Relaxed surfaces of ZnSbO3F (Immm)

Miller indices refer to the conventional cell with roughly a = 6.6 Å, b = 6.6 Å, c = 18.7 Å. A slab's termination, or an adsorbate's site, needn't be the most stable one. Unless it was free, the lattice is the bulk crystal's, which may come from another functional.

A (010) slab (24 F, 72 O, 24 Sb and 24 Zn atoms), relaxed in r2SCAN+rVV10:
144
Lattice="6.5685 0 0 0 18.6546 0 0 0 26.7795" pbc="T T F"
F 0 9.327 6.896
O 0 6.045 7.049
O 0 12.609 7.049
O 0 0 7.1
O 0 3.03 7.06
O 0 15.624 7.06
Zn 0 7.73 7.981
Zn 0 10.924 7.981
F 2.065 7.763 8.236
F 4.503 7.763 8.236
F 2.065 10.892 8.236
F 4.503 10.892 8.236
Sb 0 1.551 8.306
O 2.043 4.544 8.301
O 4.526 4.544 8.301
Sb 0 4.621 8.251
Sb 0 14.034 8.251
O 2.043 14.111 8.301
O 4.526 14.111 8.301
Sb 0 17.104 8.306
O 2.042 1.594 8.368
O 4.526 1.594 8.368
O 2.042 17.061 8.368
O 4.526 17.061 8.368
Zn 3.284 6.18 8.511
Zn 3.284 9.327 8.497
Zn 3.284 12.474 8.511
Zn 3.284 0 8.605
Sb 3.284 3.09 8.674
Sb 3.284 15.564 8.674
F 0 9.327 9.455
O 0 0 9.629
O 0 3.067 9.625
O 0 15.587 9.625
O 0 6.056 9.687
O 0 12.598 9.687
O 3.284 6.201 10.503
O 3.284 9.327 10.479
O 3.284 12.453 10.503
F 3.284 0 10.582
O 3.284 3.157 10.583
O 3.284 15.497 10.583
Zn 0 9.327 11.451
Zn 0 3.095 11.639
Sb 0 6.187 11.624
Sb 0 12.468 11.624
Zn 0 15.56 11.639
Zn 0 0 11.672
F 1.302 1.527 11.736
F 5.267 1.527 11.736
O 1.292 7.713 11.668
O 5.276 7.713 11.668
Sb 3.284 7.768 11.748
O 1.292 10.942 11.668
Sb 3.284 10.886 11.748
O 5.276 10.942 11.668
F 1.302 17.128 11.736
F 5.267 17.128 11.736
O 1.319 4.687 11.761
O 5.249 4.687 11.761
O 1.319 13.968 11.761
O 5.249 13.968 11.761
Sb 3.284 4.694 11.865
Sb 3.284 13.961 11.865
Zn 3.284 1.542 11.959
Zn 3.284 17.112 11.959
O 3.284 9.327 13
O 3.284 3.186 13.14
O 3.284 6.282 13.066
O 3.284 12.372 13.066
O 3.284 15.468 13.14
F 3.284 0 13.197
O 0 6.141 13.639
F 0 9.327 13.583
O 0 12.514 13.639
O 0 3.045 13.713
O 0 15.61 13.713
O 0 0 13.779
Zn 0 7.785 14.82
Zn 0 10.87 14.82
Sb 0 4.633 14.915
Sb 0 14.021 14.915
Sb 0 1.559 15.031
O 1.965 4.641 15.018
O 4.603 4.641 15.018
F 1.982 7.801 15.044
F 4.586 7.801 15.044
F 1.982 10.854 15.044
F 4.586 10.854 15.044
O 1.965 14.014 15.018
O 4.603 14.014 15.018
Sb 0 17.096 15.031
O 1.992 1.615 15.112
O 4.577 1.615 15.112
Zn 3.284 6.232 15.141
Zn 3.284 9.327 15.107
Zn 3.284 12.422 15.141
O 1.992 17.04 15.112
O 4.577 17.04 15.112
Sb 3.284 3.14 15.155
Sb 3.284 15.514 15.155
Zn 3.284 0 15.328
O 0 6.17 16.197
F 0 9.327 16.197
O 0 12.484 16.197
O 0 0 16.301
O 0 3.126 16.276
O 0 15.529 16.276
O 3.284 3.271 17.093
O 3.284 15.384 17.093
O 3.284 6.26 17.154
O 3.284 9.327 17.151
O 3.284 12.395 17.154
F 3.284 0 17.324
Sb 0 6.237 18.105
Sb 0 12.417 18.105
Zn 0 9.327 18.175
Zn 0 0 18.283
Zn 0 3.147 18.268
Zn 0 15.508 18.268
O 1.242 7.733 18.411
O 5.327 7.733 18.411
O 1.242 10.921 18.411
O 5.327 10.921 18.411
F 1.219 1.564 18.544
F 5.35 1.564 18.544
Sb 3.284 4.707 18.528
O 1.241 4.783 18.478
O 5.327 4.783 18.478
Sb 3.284 7.777 18.473
Sb 3.284 10.878 18.473
O 1.241 13.871 18.478
Sb 3.284 13.948 18.528
O 5.327 13.871 18.478
F 1.219 17.09 18.544
F 5.35 17.09 18.544
Zn 3.284 1.597 18.799
Zn 3.284 17.058 18.799
O 3.284 3.282 19.73
O 3.284 6.297 19.72
O 3.284 9.327 19.68
O 3.284 12.358 19.72
O 3.284 15.373 19.73
F 3.284 0 19.883

A (011) slab (12 F, 36 O, 12 Sb and 12 Zn atoms), relaxed in r2SCAN+rVV10 with the first 27 atoms held:
72
Lattice="6.5685 0 0 3.2843 9.8936 0 0 0 27.0467" pbc="T T F"
O 3.284 7.662 11.282
Zn 3.284 1.1 11.456
O 6.569 4.432 11.63
Sb 3.284 9.523 11.976
O 5.281 9.471 11.995
O 7.856 9.471 11.995
O 3.284 4.777 12.275
Sb 6.569 8.046 12.499
O 6.569 1.519 12.64
Sb 3.284 6.618 13.004
O 5.261 6.641 12.996
O 7.876 6.641 12.996
F 3.284 1.774 13.361
Zn 6.569 5.13 13.53
O 3.284 8.513 13.686
Zn 3.284 3.68 14.043
F 1.294 3.65 14.053
F 5.275 3.65 14.053
O 6.569 8.649 14.405
Zn 6.569 2.2 14.566
O 3.284 5.645 14.728
Zn 3.284 0.721 15.09
F 1.294 0.75 15.079
F 5.275 0.75 15.079
O 6.569 5.782 15.447
Zn 3.284 9.164 15.603
F 3.284 2.627 15.772
F 6.313 9.545 7.08
F 5.023 1.294 7.526
F 0.996 1.383 7.655
Zn 2.885 1.354 8.026
Zn 5.177 3.099 8.131
O 6.505 6.318 8.174
Zn 6.415 0.033 8.376
Zn 6.478 8.225 8.477
O 3.348 3.228 8.555
F 8.545 8.353 8.603
F 4.418 8.366 8.674
O 6.61 3.564 9.22
Zn 3.252 6.963 9.439
F 3.245 0.24 9.602
O 4.551 5.405 9.848
O 1.996 5.439 9.867
Sb 6.565 5.545 9.882
O 6.545 0.692 10.267
Sb 3.255 4.02 10.391
O 6.558 7.346 10.659
O 1.983 2.601 10.939
O 4.587 2.611 10.931
Sb 6.573 2.585 10.981
Sb 6.568 7.641 16.115
O 4.585 7.683 16.142
O 8.552 7.683 16.141
O 6.568 2.945 16.54
Sb 3.284 6.289 16.683
O 6.568 9.518 16.82
Sb 6.568 4.846 17.247
O 2.023 4.854 17.222
O 4.545 4.854 17.222
O 6.566 0.163 17.398
Zn 3.283 3.304 17.623
O 6.568 6.7 17.843
O 2.043 1.845 18.334
O 4.523 1.845 18.335
Sb 6.568 1.982 18.304
O 3.283 7.136 18.539
Sb 3.283 0.288 18.619
O 6.568 3.821 18.941
Sb 3.283 8.99 19.011
O 5.234 8.981 19.358
O 7.9 8.981 19.36
O 6.568 0.864 19.914

A (010) slab (36 F, 108 O, 36 Sb and 36 Zn atoms), relaxed in r2SCAN+rVV10 with the first 72 atoms held:
216
Lattice="6.5685 0 0 0 18.6546 0 0 0 33.3778" pbc="T T F"
O 0 6.134 13.738
O 0 12.521 13.738
O 0 0 13.784
O 0 3.083 13.764
F 0 9.327 13.76
O 0 15.572 13.764
Zn 3.284 0 15.039
Sb 0 1.56 15.039
O 1.997 1.616 15.039
O 4.572 1.616 15.039
Sb 3.284 3.127 15.039
Sb 0 4.641 15.039
O 1.977 4.617 15.039
O 4.592 4.617 15.039
Zn 3.284 6.219 15.039
Zn 0 7.758 15.039
F 1.991 7.789 15.039
F 4.578 7.789 15.039
Zn 3.284 9.327 15.039
Zn 0 10.897 15.039
F 1.991 10.865 15.039
F 4.578 10.865 15.039
Zn 3.284 12.435 15.039
Sb 0 14.014 15.039
O 1.977 14.038 15.039
O 4.592 14.038 15.039
Sb 3.284 15.528 15.039
O 1.997 17.039 15.039
O 4.572 17.039 15.039
Sb 0 17.095 15.039
O 0 0 16.295
O 0 3.083 16.314
O 0 6.134 16.34
F 0 9.327 16.318
O 0 12.521 16.34
O 0 15.572 16.314
O 3.284 3.193 17.037
O 3.284 15.461 17.037
F 3.284 0 17.06
O 3.284 6.245 17.063
O 3.284 9.327 17.083
O 3.284 12.41 17.063
Zn 0 0 18.338
F 1.294 1.538 18.338
F 5.275 1.538 18.338
Zn 3.284 1.569 18.338
Zn 0 3.108 18.338
O 1.307 4.71 18.338
Sb 3.284 4.686 18.338
O 5.261 4.71 18.338
Sb 0 6.2 18.338
O 1.288 7.712 18.338
O 5.281 7.712 18.338
Sb 3.284 7.767 18.338
Zn 0 9.327 18.338
O 1.288 10.943 18.338
Sb 3.284 10.887 18.338
O 5.281 10.943 18.338
Sb 0 12.454 18.338
O 1.307 13.944 18.338
O 5.261 13.944 18.338
Sb 3.284 13.968 18.338
Zn 0 15.547 18.338
F 1.294 17.116 18.338
Zn 3.284 17.085 18.338
F 5.275 17.116 18.338
F 3.284 0 19.617
O 3.284 3.193 19.64
O 3.284 6.245 19.614
O 3.284 9.327 19.594
O 3.284 12.41 19.614
O 3.284 15.461 19.64
F 0 9.327 6.993
O 0 0 7.104
O 0 3.051 7.082
O 0 6.07 7.109
O 0 12.585 7.109
O 0 15.603 7.082
Zn 0 7.737 8.086
Zn 0 10.918 8.086
Sb 0 1.557 8.308
O 2.043 1.598 8.335
O 4.525 1.598 8.335
Sb 0 4.634 8.296
O 2.043 4.555 8.294
O 4.525 4.555 8.294
F 2.067 7.769 8.252
F 4.501 7.769 8.252
F 2.067 10.886 8.252
F 4.501 10.886 8.252
Sb 0 14.021 8.296
O 2.043 14.1 8.294
O 4.525 14.1 8.294
Sb 0 17.098 8.308
O 2.043 17.057 8.335
O 4.525 17.057 8.335
Zn 3.284 0 8.519
Zn 3.284 6.188 8.492
Zn 3.284 9.327 8.498
Zn 3.284 12.467 8.492
Sb 3.284 3.096 8.625
Sb 3.284 15.558 8.625
O 0 0 9.629
O 0 3.064 9.647
F 0 9.327 9.568
O 0 15.591 9.647
O 0 6.06 9.752
O 0 12.594 9.752
F 3.284 0 10.494
O 3.284 3.171 10.533
O 3.284 6.221 10.484
O 3.284 9.327 10.48
O 3.284 12.434 10.484
O 3.284 15.484 10.533
Zn 0 9.327 11.608
Zn 0 0 11.682
F 1.298 1.533 11.728
F 5.27 1.533 11.728
Zn 0 3.106 11.689
Sb 0 6.191 11.708
O 1.295 7.714 11.725
O 5.274 7.714 11.725
Sb 3.284 7.773 11.747
O 1.295 10.941 11.725
Sb 3.284 10.882 11.747
O 5.274 10.941 11.725
Sb 0 12.463 11.708
Zn 0 15.548 11.689
F 1.298 17.122 11.728
F 5.27 17.122 11.728
Zn 3.284 1.561 11.832
O 1.322 4.691 11.777
Sb 3.284 4.704 11.815
O 5.246 4.691 11.777
O 1.322 13.964 11.777
Sb 3.284 13.951 11.815
O 5.246 13.964 11.777
Zn 3.284 17.094 11.832
F 3.284 0 13.044
O 3.284 6.268 13.037
O 3.284 9.327 12.993
O 3.284 12.387 13.037
O 3.284 3.183 13.065
O 3.284 15.471 13.065
O 0 3.06 20.341
O 0 6.144 20.313
F 0 9.327 20.333
O 0 12.511 20.313
O 0 15.595 20.341
O 0 0 20.384
Zn 0 7.767 21.546
Zn 0 10.888 21.546
Sb 0 1.555 21.631
Sb 0 4.624 21.563
O 1.962 4.637 21.601
O 4.607 4.637 21.601
F 1.986 7.795 21.65
F 4.583 7.795 21.65
F 1.986 10.86 21.65
F 4.583 10.86 21.65
Sb 0 14.031 21.563
O 1.962 14.018 21.601
O 4.607 14.018 21.601
Sb 0 17.1 21.631
O 1.99 1.613 21.653
O 4.579 1.613 21.653
Sb 3.284 3.136 21.67
Zn 3.284 6.221 21.689
Zn 3.284 9.327 21.696
Zn 3.284 12.434 21.689
Sb 3.284 15.518 21.67
O 1.99 17.041 21.653
O 4.579 17.041 21.653
Zn 3.284 0 21.77
O 0 6.156 22.845
O 0 12.498 22.845
O 0 0 22.897
O 0 3.107 22.894
F 0 9.327 22.884
O 0 15.548 22.894
O 3.284 3.267 23.626
O 3.284 15.388 23.626
O 3.284 6.264 23.731
O 3.284 9.327 23.749
O 3.284 12.391 23.731
F 3.284 0 23.81
Sb 0 6.231 24.753
Sb 0 12.424 24.753
Zn 0 0 24.88
Zn 0 3.139 24.886
Zn 0 9.327 24.859
Zn 0 15.515 24.886
O 1.241 7.73 25.043
O 5.327 7.73 25.043
O 1.241 10.925 25.043
O 5.327 10.925 25.043
F 1.217 1.559 25.125
F 5.352 1.559 25.125
Sb 3.284 4.694 25.082
O 1.241 4.773 25.084
O 5.327 4.773 25.084
Sb 3.284 7.771 25.07
Sb 3.284 10.884 25.07
O 1.241 13.882 25.084
O 5.327 13.882 25.084
Sb 3.284 13.961 25.082
F 1.217 17.096 25.125
F 5.352 17.096 25.125
Zn 3.284 1.591 25.291
Zn 3.284 17.064 25.291
O 3.284 3.258 26.269
O 3.284 6.276 26.296
O 3.284 9.327 26.274
O 3.284 12.378 26.296
O 3.284 15.397 26.269
F 3.284 0 26.385
